Relaxed structures: Fm-3m Rh(100) on Cmcm ZrGe2(010)

2 cells of Rh(100) on 1 of ZrGe2(010), with [010] along [001]; the film is strained by +0.4% and −0.9% in the plane and +0.3% along its normal. The learned potential PET-MAD placed the film on the substrate, for up to three pairs of terminations. DFT then relaxed up to 6 Å on each side of the interface, with the rest of the substrate held and the rest of the film rigid, and the same atoms of each slab alone.

The interface (Ge8Rh14Zr4), relaxed in r2SCAN+rVV10:
26
Lattice="3.7623 0 0 0 3.81 0 0 0 40.32" pbc="T T F"
Ge 2.821 1.904 7.017
Zr 0.938 3.809 7.694
Ge 0.943 1.905 9.842
Ge 2.824 0 9.857
Zr 2.822 1.905 12.05
Ge 0.941 0 12.775
Ge 2.822 0 14.523
Zr 0.941 1.905 15.248
Ge 0.941 0.002 17.435
Ge 2.822 1.907 17.438
Zr 2.822 0.003 19.606
Ge 0.941 1.909 20.419
Rh 0.942 0.004 22
Rh 2.822 1.91 22.01
Rh 2.822 0.005 23.932
Rh 0.942 1.91 23.93
Rh 0.942 0.005 25.794
Rh 2.823 1.91 25.793
Rh 2.823 0.006 27.694
Rh 0.942 1.911 27.694
Rh 0.941 0.006 29.592
Rh 2.822 1.911 29.592
Rh 2.822 0.004 31.488
Rh 0.941 1.909 31.488
Rh 0.943 0.005 33.302
Rh 2.824 1.91 33.302

The strained slab of Fm-3m Rh(100) alone (Rh14), relaxed in r2SCAN+rVV10:
14
Lattice="3.7623 0 0 0 3.81 0 0 0 25.6" pbc="T T F"
Rh 0.944 0.01 7.18
Rh 2.825 1.915 7.18
Rh 2.825 0.01 9.007
Rh 0.944 1.915 9.007
Rh 0.944 0.01 10.909
Rh 2.825 1.915 10.909
Rh 2.825 0.01 12.8
Rh 0.944 1.915 12.8
Rh 0.943 0.011 14.697
Rh 2.824 1.916 14.697
Rh 2.824 0.009 16.594
Rh 0.943 1.914 16.594
Rh 0.945 0.01 18.407
Rh 2.826 1.915 18.407

The interface (Ge8Rh14Zr4), relaxed in r2SCAN+rVV10:
26
Lattice="3.7623 0 0 0 3.81 0 0 0 40.32" pbc="T T F"
Ge 0.941 1.902 7.303
Zr 2.82 3.808 7.399
Ge 2.82 1.903 9.425
Zr 0.94 3.807 10.228
Ge 2.822 0 12.39
Ge 0.941 1.905 12.38
Zr 2.822 1.905 14.568
Ge 0.941 0 15.294
Ge 2.822 0.003 17.021
Zr 0.941 1.908 17.744
Ge 0.941 0.005 19.965
Ge 2.822 1.91 19.972
Rh 2.822 0.006 21.569
Rh 0.941 1.911 21.849
Rh 0.941 0.006 23.697
Rh 2.822 1.911 23.702
Rh 0.941 1.911 25.549
Rh 2.822 0.006 25.57
Rh 0.941 0.006 27.454
Rh 2.822 1.911 27.454
Rh 2.821 0.007 29.352
Rh 0.94 1.912 29.352
Rh 0.94 0.005 31.248
Rh 2.821 1.91 31.248
Rh 2.823 0.006 33.062
Rh 0.942 1.911 33.062

The interface (Ge8Rh14Zr4), relaxed in r2SCAN+rVV10:
26
Lattice="3.7623 0 0 0 3.81 0 0 0 40.32" pbc="T T F"
Ge 0.939 1.903 7.048
Ge 2.824 0.004 7.073
Zr 2.82 1.9 9.36
Ge 0.939 3.805 9.849
Ge 2.822 0 11.702
Zr 0.941 1.905 12.427
Ge 0.941 0 14.605
Ge 2.822 1.905 14.616
Zr 2.823 0 16.787
Ge 0.942 1.905 17.648
Zr 0.946 3.809 19.78
Ge 2.828 1.904 20.104
Rh 0.947 1.904 21.908
Rh 2.828 3.809 21.916
Rh 2.828 1.904 23.802
Rh 0.947 3.809 23.873
Rh 0.947 1.904 25.704
Rh 2.828 3.809 25.709
Rh 2.828 1.904 27.605
Rh 0.947 3.809 27.605
Rh 0.946 1.905 29.502
Rh 2.827 3.81 29.502
Rh 2.827 1.903 31.398
Rh 0.946 3.808 31.398
Rh 0.949 1.904 33.212
Rh 2.83 3.809 33.212
